Relaxed surfaces of C3Hf2Zr2Tl2 (P-3m1)

Miller indices refer to the conventional cell with roughly a = 3.3 Å, c = 15.8 Å. A slab's termination, or an adsorbate's site, needn't be the most stable one. Unless it was free, the lattice is the bulk crystal's, which may come from another functional.

A (0001) slab (3 C, 2 Hf, 2 Tl and 2 Zr atoms), relaxed in RPBE:
9
Lattice="3.383 0 0 -1.6915 2.9297 0 0 0 27.9883" pbc="T T F"
Tl 1.691 0.977 7.424
Zr 0 0 10.118
C 0 1.953 11.267
Hf 1.691 0.977 12.711
C 0 0 13.994
Hf 0 1.953 15.277
C 1.691 0.977 16.721
Zr 0 0 17.87
Tl 0 1.953 20.564

A (0001) slab with O added as an adsorbate (12 C, 8 Hf, 1 O, 8 Tl and 8 Zr atoms), relaxed in RPBE with the first 20 atoms held:
37
Lattice="6.766 0 0 -3.383 5.8595 0 0 0 27.9883" pbc="T T F"
Tl 1.691 0.977 6.174
Tl 5.074 0.977 6.174
Tl 0 3.906 6.174
Tl 3.383 3.906 6.174
Zr 0 0 8.868
Zr 3.383 0 8.868
Zr -1.691 2.93 8.868
Zr 1.691 2.93 8.868
C 0 1.953 10.017
C 3.383 1.953 10.017
C -1.691 4.883 10.017
C 1.691 4.883 10.017
Hf 1.691 0.977 11.461
Hf 5.074 0.977 11.461
Hf 0 3.906 11.461
Hf 3.383 3.906 11.461
C 0 0 12.744
C 3.383 0 12.744
C -1.691 2.93 12.744
C 1.691 2.93 12.744
Hf 0 1.956 14.027
Hf 3.383 1.952 14.036
Hf -1.688 4.88 14.027
Hf 1.688 4.88 14.027
C 1.693 0.976 15.462
C 5.072 0.976 15.462
C 0 3.904 15.506
C 3.383 3.902 15.463
Zr 3.383 0.009 16.641
Zr 1.701 2.921 16.641
Zr 5.065 2.921 16.641
Zr 3.383 5.857 16.579
Tl 0 1.965 19.246
Tl -1.67 4.865 19.242
Tl 1.67 4.865 19.242
Tl 3.383 1.95 19.258
O 3.383 5.846 20.399

A (0001) slab with O added as an adsorbate (12 C, 8 Hf, 1 O, 8 Tl and 8 Zr atoms), relaxed in RPBE with the first 20 atoms held:
37
Lattice="6.766 0 0 -3.383 5.8595 0 0 0 27.9883" pbc="T T F"
Tl 1.691 0.977 6.174
Tl 5.074 0.977 6.174
Tl 0 3.906 6.174
Tl 3.383 3.906 6.174
Zr 0 0 8.868
Zr 3.383 0 8.868
Zr -1.691 2.93 8.868
Zr 1.691 2.93 8.868
C 0 1.953 10.017
C 3.383 1.953 10.017
C -1.691 4.883 10.017
C 1.691 4.883 10.017
Hf 1.691 0.977 11.461
Hf 5.074 0.977 11.461
Hf 0 3.906 11.461
Hf 3.383 3.906 11.461
C 0 0 12.744
C 3.383 0 12.744
C -1.691 2.93 12.744
C 1.691 2.93 12.744
Hf -0.01 1.959 14.034
Hf 3.393 1.959 14.034
Hf -1.691 4.872 14.034
Hf 1.691 4.883 14.012
C 1.691 0.977 15.481
C 5.074 0.987 15.481
C -0.009 3.901 15.481
C 3.392 3.901 15.481
Zr 1.691 2.946 16.598
Zr 0.014 5.851 16.598
Zr 3.369 5.851 16.598
Zr -1.691 2.93 16.698
Tl 0.009 1.948 19.251
Tl 3.374 1.948 19.251
Tl -1.691 4.893 19.251
Tl 1.691 4.883 19.335
O 1.691 0.977 20.499
